Relaxed structures: Si0.96875Ge0.03125/Si0.375Ge0.625 on Si0.75Ge0.25(001)

Each layer is strained to the substrate's lattice, and an alloy is one quasirandom cell.

A superlattice of the two layers (Ge29Si67), relaxed in r2SCAN:
96
Lattice="7.7584 0 0 0 7.7584 0 0 0 33.0391" pbc="T T T"
Si 3.885 3.903 0.664
Si 7.751 3.88 0.678
Si 3.882 7.733 0.671
Si 7.754 7.756 0.685
Si 1.942 0.001 2.01
Si 1.942 3.877 2.009
Si 5.815 3.889 2.023
Si 5.815 7.748 2.024
Si 1.942 1.936 3.36
Si 5.816 1.94 3.364
Si 1.939 5.822 3.358
Si 5.819 5.818 3.381
Si 0.003 1.936 4.711
Si 3.876 1.936 4.715
Si 0.007 5.822 4.718
Si 3.872 5.822 4.718
Si 0.002 0.001 6.072
Si 3.878 0 6.073
Si 0.025 3.878 6.052
Si 3.854 3.879 6.053
Si 1.94 0.001 7.424
Si 5.819 0 7.425
Si 1.94 3.879 7.423
Ge 5.819 3.879 7.424
Si 1.94 1.939 8.774
Si 5.819 1.916 8.797
Si 1.94 5.82 8.774
Si 5.819 5.843 8.797
Si 0.006 1.936 10.132
Si 3.874 1.936 10.133
Si 0.005 5.823 10.133
Si 3.875 5.823 10.134
Si 0.006 0.001 11.484
Si 3.874 0.001 11.485
Si 0.002 3.879 11.479
Si 3.878 3.879 11.48
Si 1.939 0 12.836
Si 5.82 0.003 12.826
Si 1.939 3.88 12.836
Si 5.82 3.877 12.826
Si 1.937 1.936 14.184
Si 5.823 1.94 14.182
Si 1.939 5.823 14.189
Si 5.821 5.82 14.168
Si 0.002 1.936 15.537
Si 3.879 1.936 15.526
Si 3.89 5.824 15.522
Si 7.749 5.824 15.525
Si 3.903 0 16.878
Si 0 3.887 16.861
Si 3.882 3.881 16.852
Si 7.736 7.752 16.887
Ge 1.944 3.912 18.246
Ge 5.817 3.86 18.247
Si 5.817 0.017 18.251
Ge 1.943 7.727 18.259
Si 5.818 1.916 19.633
Ge 1.939 1.946 19.664
Si 1.965 5.812 19.687
Ge 5.793 5.844 19.667
Ge 3.914 1.941 21.059
Ge 7.722 1.941 21.066
Ge 0.025 5.816 21.076
Si 3.857 5.816 21.068
Ge 0.005 0.003 22.513
Ge 3.905 3.901 22.494
Ge 7.732 3.875 22.533
Ge 3.874 7.735 22.474
Ge 1.953 0.028 23.95
Ge 1.952 3.852 23.95
Si 5.805 3.886 23.926
Ge 5.806 7.75 23.925
Ge 5.787 1.967 25.338
Ge 5.791 5.79 25.345
Si 1.969 1.937 25.368
Ge 1.966 5.822 25.375
Ge 0.022 1.94 26.757
Si 3.859 1.941 26.755
Si 3.891 5.818 26.778
Ge 7.745 5.819 26.782
Si 3.905 0.005 28.114
Si 3.875 3.875 28.102
Si 7.732 0.002 28.163
Si 0.004 3.878 28.151
Si 5.806 0.026 29.511
Ge 1.952 3.911 29.52
Ge 5.806 3.851 29.511
Ge 1.952 7.727 29.512
Ge 1.945 1.937 30.927
Si 5.811 1.914 30.905
Si 1.971 5.821 30.948
Ge 5.786 5.844 30.918
Ge 3.911 1.934 32.339
Ge 7.725 1.934 32.329
Ge 0.019 5.822 32.326
Si 3.861 5.822 32.335
